Relaxed structures: Fm-3m BaS(100) on P42/mnm ZnF2(110)

2 cells of BaS(100) on 2 of ZnF2(110), with [010] along [001]; the film is strained by +3.7% and −1.9% in the plane and +0.0% along its normal. The learned potential PET-MAD placed the film on the substrate, for up to three pairs of terminations. DFT then relaxed up to 6 Å on each side of the interface, with the rest of the substrate held and the rest of the film rigid, and the same atoms of each slab alone.

The interface (12 Ba, 48 F, 12 S and 24 Zn atoms), relaxed in r2SCAN+rVV10:
96
Lattice="6.264 0 0 0 6.6227 0 0 0 50.4" pbc="T T F"
F 0.002 6.622 6.609
F 3.134 6.622 6.609
Zn 1.568 0.003 7.746
Zn 4.7 0.003 7.746
F 1.57 2.089 7.765
F 4.702 2.089 7.765
F 1.568 4.542 7.777
F 4.7 4.542 7.777
Zn 0.004 3.315 7.98
Zn 3.136 3.315 7.98
F 0 0.009 9.181
F 3.132 0.009 9.181
F 0.001 3.308 9.945
F 3.133 3.308 9.945
Zn 0.001 -0.001 11.178
Zn 3.133 -0.001 11.178
F 1.568 1.308 11.225
F 4.7 1.308 11.225
F 1.568 5.313 11.222
F 4.7 5.313 11.222
Zn 1.567 3.31 11.259
Zn 4.699 3.31 11.259
F 0 3.311 12.524
F 3.132 3.311 12.524
F 0 0 13.224
F 3.132 0 13.224
Zn 1.566 0 14.53
Zn 4.698 0 14.53
F 1.566 2.005 14.53
F 4.698 2.005 14.53
Zn 0 3.311 14.53
Zn 3.132 3.311 14.53
F 1.566 4.617 14.53
F 4.698 4.617 14.53
F 0 0 15.836
F 3.132 0 15.836
F 0 3.311 16.535
F 3.132 3.311 16.535
Zn 0 0 17.841
Zn 3.132 0 17.841
F 1.566 1.306 17.841
F 4.698 1.306 17.841
Zn 1.566 3.311 17.841
Zn 4.698 3.311 17.841
F 1.566 5.317 17.841
F 4.698 5.317 17.841
F 0 3.311 19.147
F 3.132 3.311 19.147
F 0 0 19.847
F 3.132 0 19.847
F 4.698 2.007 21.14
Zn 3.133 3.312 21.15
F 1.566 4.617 21.144
Zn 4.698 0.008 21.156
F 1.566 1.999 21.159
Zn 0 3.312 21.15
F 4.698 4.626 21.158
Zn 1.566 6.617 21.157
F 3.134 0.003 22.477
F 6.263 0.004 22.477
F 3.137 3.311 23.145
F 6.261 3.31 23.145
F 4.698 1.225 24.323
F 1.566 5.397 24.304
Zn 0.002 0 24.503
Zn 4.699 3.217 24.491
Zn 1.567 3.407 24.476
Zn 3.13 6.622 24.503
F 1.567 1.267 24.754
F 4.699 5.36 24.759
F 0.005 3.32 25.684
F 3.129 3.318 25.684
S 1.571 5.335 27.648
S 4.703 1.344 27.677
Ba 1.571 1.823 27.672
Ba 4.703 4.847 27.674
Ba 4.703 1.621 30.812
S 1.571 1.765 30.819
S 4.703 4.91 30.818
Ba 1.571 5.054 30.806
Ba 1.571 1.682 34.005
S 4.703 1.682 34.005
S 1.571 4.993 34.005
Ba 4.703 4.993 34.005
S 1.571 1.682 37.198
Ba 4.703 1.682 37.198
Ba 1.571 4.993 37.198
S 4.703 4.993 37.198
Ba 1.574 1.685 40.397
S 4.706 1.681 40.405
S 1.574 4.993 40.405
Ba 4.706 4.997 40.397
S 1.574 1.679 43.524
Ba 4.706 1.678 43.526
Ba 1.573 4.99 43.526
S 4.706 4.99 43.524

The strained slab of Fm-3m BaS(100) alone (12 Ba and 12 S atoms), relaxed in r2SCAN+rVV10:
24
Lattice="6.264 0 0 0 6.6227 0 0 0 30.24" pbc="T T F"
Ba 1.578 1.676 7.193
S 4.711 1.685 7.199
S 1.579 4.993 7.197
Ba 4.71 4.984 7.192
S 1.573 1.685 10.316
Ba 4.706 1.681 10.325
Ba 1.575 4.992 10.324
S 4.706 4.995 10.317
Ba 1.574 1.683 13.527
S 4.706 1.683 13.527
S 1.574 4.995 13.527
Ba 4.706 4.995 13.527
S 1.574 1.683 16.72
Ba 4.706 1.683 16.72
Ba 1.574 4.995 16.72
S 4.706 4.995 16.72
Ba 1.577 1.687 19.919
S 4.709 1.683 19.928
S 1.577 4.994 19.928
Ba 4.709 4.998 19.919
S 1.577 1.68 23.047
Ba 4.709 1.68 23.048
Ba 1.577 4.991 23.048
S 4.709 4.992 23.047
